Relaxed surfaces of PbGe7Sr32N32 (C2)

Miller indices refer to the conventional cell with roughly a = 13.5 Å, b = 23.9 Å, c = 8.5 Å, beta = 105.8°. A slab's termination, or an adsorbate's site, needn't be the most stable one. Unless it was free, the lattice is the bulk crystal's, which may come from another functional.

A (021) slab (14 Ge, 64 N, 2 Pb and 64 Sr atoms), relaxed in r2SCAN with the first 56 atoms held:
144
Lattice="13.5361 0 0 -4.4552 14.4995 0 0 0 28.7518" pbc="T T F"
N 7.173 6.722 11.926
N 0.365 6.777 11.909
Sr 0.474 12.194 12.13
Sr 7.326 12.175 12.13
N 2.662 10.804 12.242
N 1.547 14.423 12.226
N 8.338 14.44 12.194
N 9.793 11.022 12.35
Sr 2.546 8.121 12.436
Sr 9.312 8.205 12.515
Sr 1.763 4.901 12.878
Sr 8.562 4.91 12.896
N 1.397 2.112 13.009
N 8.102 2.149 13.039
N 5.164 13.305 13.068
Sr 3.864 0.924 13.237
Sr 10.678 0.958 13.215
N -1.629 13.192 13.192
N 3.983 6.304 13.44
N 10.73 6.34 13.437
N 6.248 9.987 13.435
Pb 4.455 11.247 13.422
Ge -2.313 11.424 13.543
N -0.883 10.166 13.599
Sr 6.145 7.557 14.016
Sr -0.681 7.652 13.984
Sr -3.836 14.204 14.291
Sr 2.957 14.256 14.282
Sr 4.835 3.817 14.461
Sr 11.572 3.836 14.462
Sr 1.584 10.377 14.753
Sr 8.436 10.385 14.771
Ge 3.299 6.616 15.216
Ge 10.067 6.632 15.227
N 1.839 7.866 15.178
N 8.608 7.86 15.22
N -2.997 11.735 15.319
Sr 1.574 2.611 15.52
Sr 8.359 2.624 15.541
N 3.746 11.66 15.468
N 2.614 4.847 15.566
N 9.404 4.858 15.6
N 4.075 1.43 15.741
N 10.83 1.388 15.724
Sr -0.79 13.126 15.865
Sr 5.953 13.136 15.917
Sr -1.634 9.864 16.264
N 4.758 7.032 16.395
N -2.011 7.069 16.374
Sr 5.196 9.809 16.362
N -0.576 3.587 16.503
Sr 0.453 5.837 16.527
N 6.233 3.59 16.559
Sr 7.279 5.841 16.627
N 0.572 11.255 16.842
N 7.364 11.279 16.815
Sr -0.013 8.114 7.793
Sr 6.79 8.126 7.811
Sr 1.987 0.469 7.996
Sr 8.784 0.46 7.976
N 10.746 1.531 8.729
N 3.978 1.552 8.701
Sr 3.697 6.99 8.755
Sr 10.474 6.967 8.761
N -1.798 9.513 8.793
N 4.957 9.498 8.783
N -2.572 12.578 8.777
N 4.236 12.575 8.785
Ge -1.312 11.307 8.888
Ge 5.471 11.279 8.921
Sr -0.93 3.164 9.115
Sr 5.844 3.159 9.102
N -0.611 6.108 9.112
N 6.17 6.138 9.129
Sr 2.573 10.506 9.516
Sr 7.66 14.245 9.497
Sr 0.864 14.258 9.471
N 1.615 8.18 9.553
N 8.423 8.171 9.599
Sr 9.387 10.502 9.561
N 0.257 11.594 9.726
N 7.051 11.532 9.754
N 0.628 1.378 9.959
N 7.388 1.362 9.971
Ge 0.982 6.446 10.154
Ge 7.783 6.419 10.17
N 9.313 5.328 10.287
N 2.537 5.38 10.323
Sr 2.728 2.773 10.443
Sr 9.484 2.762 10.448
Sr 6.304 9.073 10.944
Sr -0.48 9.191 10.98
Sr 3.744 13.522 11.077
Sr -2.985 13.432 11.151
Sr 5.007 5.423 11.402
Sr 11.769 5.44 11.405
Ge -0.044 1.696 11.803
Ge 6.684 1.7 11.816
N 5.272 2.964 11.785
N 12.091 2.993 11.81
N 6.921 0.551 16.942
Ge 5.519 1.836 16.949
Ge 12.254 1.834 16.922
N 0.135 0.564 16.959
Sr 9.515 12.608 17.346
Sr 2.703 12.606 17.387
Sr 3.979 4.589 17.596
Sr 10.777 4.655 17.614
Sr 1.518 8.842 17.831
Sr 8.315 8.894 17.765
Sr 2.704 0.751 18.276
Sr 9.45 0.813 18.303
N -1.585 12.653 18.437
N 5.265 12.741 18.478
Ge -0.03 11.592 18.588
Ge 6.77 11.606 18.575
N 4.81 2.127 18.778
N 11.562 2.179 18.764
N 0.665 6.358 18.89
N 7.519 6.522 18.983
N 6.118 9.862 19.117
Sr 0.074 3.734 19.199
Sr -1.593 7.541 19.24
Sr 5.188 7.54 19.188
N -0.613 9.852 19.226
Sr 6.762 3.849 19.35
Sr 6.371 0.384 19.646
Sr 13.096 0.358 19.622
N 8.366 11.892 19.624
N 1.552 12.009 19.647
Ge 9.078 6.769 19.85
N 1.456 1.969 20.015
N 8.186 2.062 20.039
N 3.948 5.314 20.046
N 10.328 5.496 19.985
N 9.582 8.556 19.966
N 2.885 8.756 20.037
Sr -2.716 11.052 20.013
Sr 4.09 11.107 20.013
Pb 2.288 6.634 20.254
Sr 10.188 3.113 20.742
Sr 3.488 2.935 20.775
Sr 7.736 9.894 20.922
Sr 1.001 10.069 21.005

A (100) slab (14 Ge, 64 N, 2 Pb and 64 Sr atoms), relaxed in r2SCAN with the first 84 atoms held:
144
Lattice="8.5157 0 0 0 23.9222 0 0 0 31.785" pbc="T T F"
N 8.27 3.175 12.349
N 3.846 8.74 12.327
N 8.104 15.159 12.328
N 3.862 20.673 12.353
Pb 6.677 4.672 12.636
Ge 2.42 7.479 12.636
Ge 6.677 16.419 12.636
Ge 2.42 19.42 12.636
N 5.085 3.175 12.923
N 0.994 8.74 12.944
N 5.251 15.159 12.944
N 0.978 20.673 12.918
Sr 3.743 1.316 13.644
Sr 8.047 10.611 13.612
Sr 3.791 13.292 13.61
Sr 8.041 22.549 13.593
Sr 0.987 16.168 14.138
Sr 1.078 4.197 14.228
N 2.733 6.469 14.241
Sr 5.241 7.808 14.214
N 7.018 17.425 14.218
N 2.697 18.412 14.229
Sr 5.223 19.656 14.212
N 1.184 0.433 14.328
Sr 7.225 1.704 14.347
N 5.447 11.461 14.296
N 1.205 12.442 14.269
Sr 2.925 22.159 14.342
N 5.46 23.466 14.287
Sr 2.926 10.215 14.375
Sr 7.182 13.703 14.361
N 6.886 5.705 14.557
Sr 4.38 16.582 14.883
Sr 0.121 19.282 14.884
Sr 4.367 4.638 14.967
Sr 0.182 7.381 14.962
N 2.912 2.732 15.608
N 7.213 9.25 15.611
N 2.952 14.69 15.595
N 7.181 21.177 15.56
Ge 1.488 1.469 15.914
Ge 5.766 10.483 15.913
Ge 1.513 13.43 15.871
Ge 5.751 22.445 15.872
N 0.049 2.729 16.19
N 4.336 9.216 16.225
N 0.089 14.694 16.177
N 4.303 21.212 16.174
Sr 7.149 16.599 16.818
Sr 2.819 19.342 16.823
Sr 7.137 4.621 16.902
Sr 2.88 7.321 16.901
N 4.63 17.666 17.228
Sr 4.335 1.742 17.424
Sr 0.076 10.198 17.443
Sr 4.292 13.665 17.438
Sr 0.075 22.176 17.41
N 1.796 0.481 17.516
N 6.057 11.505 17.498
N 1.817 12.394 17.457
N 0.268 18.43 17.544
N 6.07 23.422 17.489
Sr 2.014 4.207 17.647
N 4.499 5.464 17.567
N 0.304 6.451 17.556
Sr 6.294 7.695 17.573
Sr 1.923 16.158 17.557
Sr 6.276 19.769 17.571
Sr 7.773 13.277 18.141
Sr 7.725 1.331 18.175
Sr 3.475 10.588 18.192
Sr 3.47 22.572 18.173
N 6.266 3.198 18.841
N 2.007 20.701 18.841
N 2.023 8.712 18.867
N 6.432 15.136 18.862
Ge 4.839 4.458 19.149
Ge 0.581 7.459 19.149
Pb 4.839 16.634 19.149
Ge 0.581 19.44 19.149
N 7.655 8.712 19.432
N 3.247 15.136 19.436
N 3.413 3.198 19.457
N 7.671 20.701 19.458
Sr 3.055 15.661 7.701
Sr 7.309 20.14 7.696
N 4.061 17.707 8.408
N 8.324 18.087 8.391
Sr 6.244 16.677 8.523
Sr 1.987 19.134 8.513
N 4.874 14.465 9.09
N 0.615 21.323 9.073
Ge 3.491 13.565 9.847
N 2.063 14.692 9.819
N 6.307 21.129 9.799
Ge 7.754 22.231 9.836
Sr 0.506 16.507 10.331
Sr 4.757 19.324 10.345
Sr 5.481 1.937 10.828
Sr 1.418 10.06 10.848
Sr 6.421 13.682 10.917
Sr 2.144 22.136 10.913
N 3.522 12.187 11.023
Sr 3.909 16.419 11.032
Sr 8.161 19.402 11.045
N 7.835 23.565 11.048
N 6.347 17.416 11.086
N 2.098 18.411 11.087
N 3.557 0.42 11.283
N 7.84 11.481 11.285
Sr 1.1 1.384 11.464
Sr 5.352 10.518 11.515
Sr 1.041 13.245 11.728
Sr 5.308 22.607 11.724
Sr 1.96 1.284 20.057
Sr 6.209 10.646 20.061
Sr 1.901 13.345 20.321
Sr 6.165 22.479 20.27
N 7.96 12.381 20.502
N 3.677 23.442 20.5
N 5.17 5.455 20.699
N 0.903 6.45 20.698
Sr 3.355 7.44 20.74
N 3.682 11.604 20.737
N 7.995 0.226 20.762
Sr 7.608 4.458 20.753
Sr 5.096 1.721 20.868
Sr 0.857 10.175 20.872
Sr 1.583 22.021 20.937
Sr 6.036 13.899 20.957
Sr 6.76 7.363 21.44
Sr 2.495 4.546 21.454
Ge 8.025 1.604 21.938
Ge 3.763 10.269 21.949
N 0.938 2.731 21.966
N 5.21 9.168 21.986
N 6.642 2.504 22.695
N 2.387 9.362 22.712
Sr 5.272 4.716 23.262
Sr 1.014 7.173 23.272
N 7.455 5.746 23.377
N 3.193 6.125 23.394
Sr 8.462 3.699 24.084
Sr 4.207 8.179 24.089

A (021) slab (14 Ge, 64 N, 2 Pb and 64 Sr atoms), relaxed in r2SCAN with the first 62 atoms held:
144
Lattice="13.5361 0 0 -4.4552 14.4995 0 0 0 28.8149" pbc="T T F"
Ge 5.612 11.248 11.897
Ge -1.156 11.265 11.909
N -2.615 12.492 11.901
N 4.152 12.498 11.86
N 3.771 1.868 12
N 10.514 1.793 12.15
Sr 3.887 7.244 12.202
Sr 10.672 7.256 12.223
N 4.927 9.479 12.247
N -1.82 9.49 12.282
N -0.393 6.02 12.406
N 6.388 6.062 12.422
Sr 5.978 3.258 12.547
Sr -0.815 3.268 12.599
Sr 0.678 14.496 12.946
Sr 7.509 14.441 13.044
N 0.302 11.701 13.056
N 7.071 11.664 13.076
N 1.737 8.219 13.184
N 8.546 8.222 13.241
Sr 2.765 10.469 13.208
Sr 9.592 10.474 13.308
N 0.596 1.412 13.497
N 7.34 1.388 13.524
N 2.523 5.233 13.632
N 9.303 5.202 13.599
Ge 7.857 6.447 13.59
Ge 1.054 6.461 13.569
Sr 2.733 2.716 14.065
Sr 9.456 2.708 14.104
Sr 6.364 9.2 14.305
Sr -0.401 9.304 14.354
Sr -2.991 13.399 14.547
Sr 3.715 13.47 14.461
Sr 5.023 5.454 14.814
Sr 11.774 5.478 14.818
Ge -0.061 1.71 15.289
Ge 6.659 1.703 15.299
N 5.201 2.932 15.255
N 12.031 2.974 15.279
N 7.173 6.722 15.369
N 0.365 6.777 15.351
Sr 0.474 12.194 15.573
Sr 7.326 12.175 15.572
N 8.338 14.44 15.637
N 2.662 10.804 15.684
N 1.547 14.423 15.668
N 9.793 11.022 15.792
Sr 2.546 8.121 15.879
Sr 9.312 8.205 15.958
Sr 1.763 4.901 16.32
Sr 8.562 4.91 16.338
N 1.397 2.112 16.452
N 8.102 2.149 16.482
N 5.164 13.305 16.51
N -1.629 13.192 16.634
Sr 3.864 0.924 16.68
Sr 10.678 0.958 16.658
N 3.983 6.304 16.882
N 10.73 6.34 16.88
N 6.248 9.987 16.877
Pb 4.455 11.247 16.864
Sr 10.043 3.22 7.786
Sr 3.463 3.295 7.893
Sr 0.879 10.031 8.062
Sr 7.665 10.043 8.066
Sr 6.961 1.973 8.739
Sr 0.427 2.136 8.779
N 1.594 4.59 8.844
N 0.84 7.645 8.832
N 2.852 11.077 8.79
N 9.65 11.081 8.792
N 8.355 4.614 8.859
N 7.602 7.666 8.856
N 9.24 1.103 8.979
Ge 2.094 6.374 8.967
Ge 8.859 6.395 8.98
N 2.818 1.284 9.18
Sr -2.089 12.727 9.199
Sr 4.678 12.675 9.157
N 11.786 3.337 9.453
Sr -0.789 5.606 9.547
Sr -2.515 9.32 9.562
Sr 4.246 9.302 9.552
N 5.044 3.297 9.714
Sr 6.015 5.587 9.663
N 3.664 6.623 9.816
N 10.421 6.657 9.845
N 6.285 10.935 10.04
N -0.498 10.951 10.038
Pb 11.148 1.292 10.09
N 13.037 0.297 10.337
Ge 4.379 1.558 10.254
N 5.886 0.433 10.397
Sr 1.588 12.332 10.509
Sr 8.425 12.26 10.576
Sr 9.672 4.223 11.018
Sr 2.845 4.229 11.063
Sr 0.352 8.477 11.192
Sr 7.165 8.502 11.207
Sr 1.674 0.49 11.491
Sr 8.327 0.498 11.465
Ge -2.334 11.426 17.024
N -0.953 10.129 17.057
Sr 6.161 7.587 17.424
Sr -0.661 7.676 17.398
Sr -3.848 14.176 17.673
Sr 2.939 14.217 17.671
Sr 4.88 3.938 17.826
Sr 11.662 3.972 17.843
Sr 1.597 10.309 18.416
Sr 8.422 10.312 18.379
N 1.818 7.719 18.483
N 8.591 7.708 18.539
Ge 3.359 6.638 18.63
Ge 10.131 6.633 18.645
N -3.035 11.761 18.857
N 3.73 11.689 19.033
N 10.858 1.53 19.06
N 4.09 1.555 19.067
N 2.722 4.897 19.212
N 9.5 4.886 19.218
Sr 1.758 2.588 19.263
Sr 8.528 2.586 19.251
Sr -0.978 13.354 19.333
Sr 5.78 13.335 19.359
N -1.794 6.93 19.676
N 4.952 6.967 19.699
Sr -1.517 9.947 19.723
Ge 5.662 1.812 19.913
Ge 12.428 1.798 19.907
Sr 5.318 9.901 19.866
N 0.142 0.52 20.031
N 6.903 0.525 20.032
N -0.6 3.582 20.024
N 6.173 3.598 20.026
Sr 0.661 6.12 20.047
Sr 7.435 6.075 20.077
N 0.334 11.545 20.144
N 7.141 11.539 20.109
Sr 9.133 12.639 20.812
Sr 2.309 12.646 20.872
Sr 11.124 4.948 21.005
Sr 4.338 4.96 20.996

A (13-1) slab (14 Ge, 64 N, 2 Pb and 64 Sr atoms), relaxed in r2SCAN with the first 60 atoms held:
144
Lattice="13.8971 0 0 2.5005 16.9247 0 0 0 26.1123" pbc="T T F"
N 8.539 4.103 11.101
N 2.875 12.553 11.099
Sr 2.884 2.47 11.418
Sr 11.389 7.029 11.364
Sr 5.79 15.428 11.375
N 1.276 0.474 11.49
N 5.358 3.686 11.518
N 1.874 4.756 11.503
N 9.457 8.94 11.525
Sr 11.008 10.976 11.493
N 13.571 12.208 11.512
Sr 7.858 6.8 11.578
Sr 16.074 15.242 11.56
Sr 12.918 1.594 11.69
Sr 7.259 10.136 11.73
N 5.674 7.995 11.811
N 9.808 13.209 11.768
N 13.848 16.428 11.788
Sr 9.402 1.544 11.899
Sr 4.159 5.934 11.858
Sr 3.673 9.956 11.911
Sr 12.304 14.403 11.871
N 12.023 4.087 12.172
N 6.594 12.856 12.183
N 13.612 7.336 12.502
Pb 13.897 5.151 12.568
N 8.015 15.655 12.561
Ge 8.22 13.733 12.688
Sr 5.642 1.201 12.771
Sr 13.821 9.717 12.75
Sr 9.738 4.441 13.35
Sr 4.073 12.899 13.342
Ge 1.483 0.344 13.403
Ge 9.665 8.813 13.437
N 4.19 15.355 13.532
N 9.908 6.9 13.568
N 3.096 1.245 13.93
N 11.258 9.735 13.982
Sr 6.039 4.16 14.216
Sr 14.19 12.609 14.215
N 13.766 0.87 14.305
N 3.989 6.149 14.318
Sr 5.557 8.182 14.263
N 8.057 9.322 14.327
N 12.177 14.599 14.327
Sr 13.721 16.635 14.26
Sr 2.508 3.945 14.444
Sr 10.639 12.438 14.386
Sr 1.794 7.307 14.609
N 4.338 10.405 14.631
N 8.442 13.57 14.593
Sr 9.961 15.763 14.602
N 10.033 1.932 14.665
Sr 12.516 3.069 14.697
Sr 12.103 7.19 14.726
Sr 6.858 11.564 14.675
Sr 6.445 15.553 14.651
N 14.183 5.082 14.753
N 6.83 1.604 14.993
N 15.021 9.99 14.983
Sr 12.344 1.659 7.828
Sr 6.638 10.152 7.827
N 12.672 4.108 8.183
N 6.964 12.577 8.175
Ge 6.596 14.379 8.345
Ge 12.3 5.914 8.359
Sr 8.156 5.448 8.466
Sr 2.489 13.892 8.453
Sr 8.564 0.963 8.627
Sr 5.093 1.261 8.567
Sr 2.896 9.541 8.638
N 14.944 11.832 8.648
N 6.723 3.37 8.656
N 13.593 7.113 8.693
Sr 13.283 9.733 8.65
N 7.886 15.569 8.732
N 2.896 2.47 8.882
Sr 1.15 4.366 8.869
N 10.588 6.299 8.895
Sr 12.781 13.022 8.924
N 4.892 14.745 8.899
Sr 1.481 0.235 9.036
Sr 4.57 4.552 8.965
Sr 9.662 8.726 9.042
N 11.059 10.973 8.972
Sr 9.281 12.843 9.019
N 7.186 7.808 9.097
N 15.37 16.236 9.086
N 3.874 7.158 9.485
N 12.048 15.542 9.478
N 10.755 1.46 9.58
N 5.105 9.984 9.64
Ge 5.453 8.096 9.902
Ge 13.626 16.506 9.881
Sr 10.812 3.909 9.973
Sr 5.199 12.411 10.065
Sr 1.329 7.275 10.509
Ge 6.963 3.18 10.561
Ge 15.173 11.669 10.56
Sr 9.508 15.703 10.565
N 7.205 1.264 10.726
N 1.487 9.755 10.712
N 8.218 4.381 15.428
N 2.489 12.83 15.368
Ge 2.705 10.905 15.543
Sr 2.652 15.351 15.521
Ge 8.423 2.457 15.577
Sr 8.385 6.866 15.573
Sr 4.471 1.67 16.1
Sr 12.724 10.182 16.074
Ge 4.254 6.05 16.211
Ge 12.437 14.497 16.224
N 4.582 4.15 16.458
N 12.837 12.623 16.505
N 5.855 6.967 16.608
N 14.004 15.48 16.607
Sr 0.362 1.342 17.146
Sr 13.888 5.369 17.141
N 2.558 6.392 17.079
Sr 8.665 9.714 17.104
Sr 8.258 13.778 17.063
N 10.723 14.762 17.066
N 7.426 16.2 17.097
Sr 10.775 1.078 17.247
N 12.458 3.113 17.219
N 13.025 7.814 17.212
Sr 5.107 9.488 17.22
N 6.849 11.524 17.176
N 10.027 7.023 17.386
N 2.947 10.719 17.448
Sr 4.575 12.735 17.445
N 8.607 2.284 17.495
Sr 10.277 4.383 17.485
Sr 6.807 4.568 17.473
Sr 15.058 13.205 17.483
N 3.964 15.242 17.57
Sr 7.245 0.168 17.714
Sr 1.504 8.685 17.704
Ge 11.331 8.195 17.781
N 2.653 1.756 17.964
N 10.979 9.999 17.968
Pb 5.545 16.533 18.115
Sr 3.112 4.126 18.34
Sr 11.314 12.428 18.324

A (110) slab (7 Ge, 32 N, 1 Pb and 32 Sr atoms), relaxed in r2SCAN with the first 32 atoms held:
72
Lattice="8.5157 0 0 -1.8382 13.6197 0 0 0 25.8312" pbc="T T F"
Sr 7.225 5.43 10.736
Sr 6.294 12.234 10.705
N 1.184 4.305 11.328
N 0.304 11.133 11.284
N 3.862 0.127 11.355
N 2.912 6.936 11.352
Sr 8.041 2.367 11.546
Sr 7.137 9.214 11.585
N 5.46 3.504 11.717
N 4.499 10.272 11.766
N 0.978 0.397 11.85
N 0.049 7.212 11.865
Ge 1.488 5.974 12.225
Ge 0.581 12.781 12.202
Sr 2.925 2.382 12.39
Sr 2.014 9.207 12.437
Sr 4.335 6.935 13.421
Sr 5.223 0.122 13.473
Ge 5.751 3.365 13.598
Ge 4.839 10.145 13.637
N 7.181 2.103 13.93
N 6.266 8.891 13.969
N 1.796 5.871 14.105
N 0.859 12.658 14.083
Sr 0.121 0.115 14.242
Sr -0.79 6.934 14.276
N 4.303 2.427 14.452
N 6.07 4.997 14.55
N 3.413 9.186 14.51
N 5.18 11.786 14.545
Sr 0.075 3.865 15.077
Sr -0.851 10.644 15.076
Sr 5.491 3.888 7.591
Sr 4.718 10.823 7.609
Pb 6.767 7.204 7.939
N -1.249 12.801 8.226
Ge 7.686 0.299 8.306
Sr 1.074 3.766 8.31
N -0.129 5.871 8.296
Sr 0.152 10.742 8.403
N 7.717 2.084 8.684
N 3.519 2.862 8.663
N 2.636 9.736 8.666
N 6.68 9.222 8.77
N 5.241 6.025 8.89
N 4.427 12.948 8.916
Sr 2.169 0.748 9.381
Sr 1.304 7.581 9.395
Sr 5.284 1.533 9.89
Sr 4.366 8.353 9.873
Sr 3.692 4.767 10.34
Sr 2.842 11.589 10.348
Sr 3.524 4.551 15.48
Sr 2.597 11.336 15.497
Sr 2.894 0.977 15.961
Sr 1.989 7.76 16.031
Sr 6.039 1.771 16.453
Sr 5.16 8.542 16.492
N 1.974 3.19 16.982
N -0.611 7.356 17.034
N 1.056 10.006 16.999
N 0.392 0.49 17.072
N 2.799 13.224 17.148
N 3.748 6.363 17.229
Sr 6.257 5.468 17.412
Sr 5.311 12.296 17.384
Ge 0.501 2.255 17.524
Ge -0.429 9.098 17.54
N 7.614 3.393 17.565
N 6.699 10.257 17.577
Sr 0.801 12.143 18.247
Sr 1.886 5.227 18.358
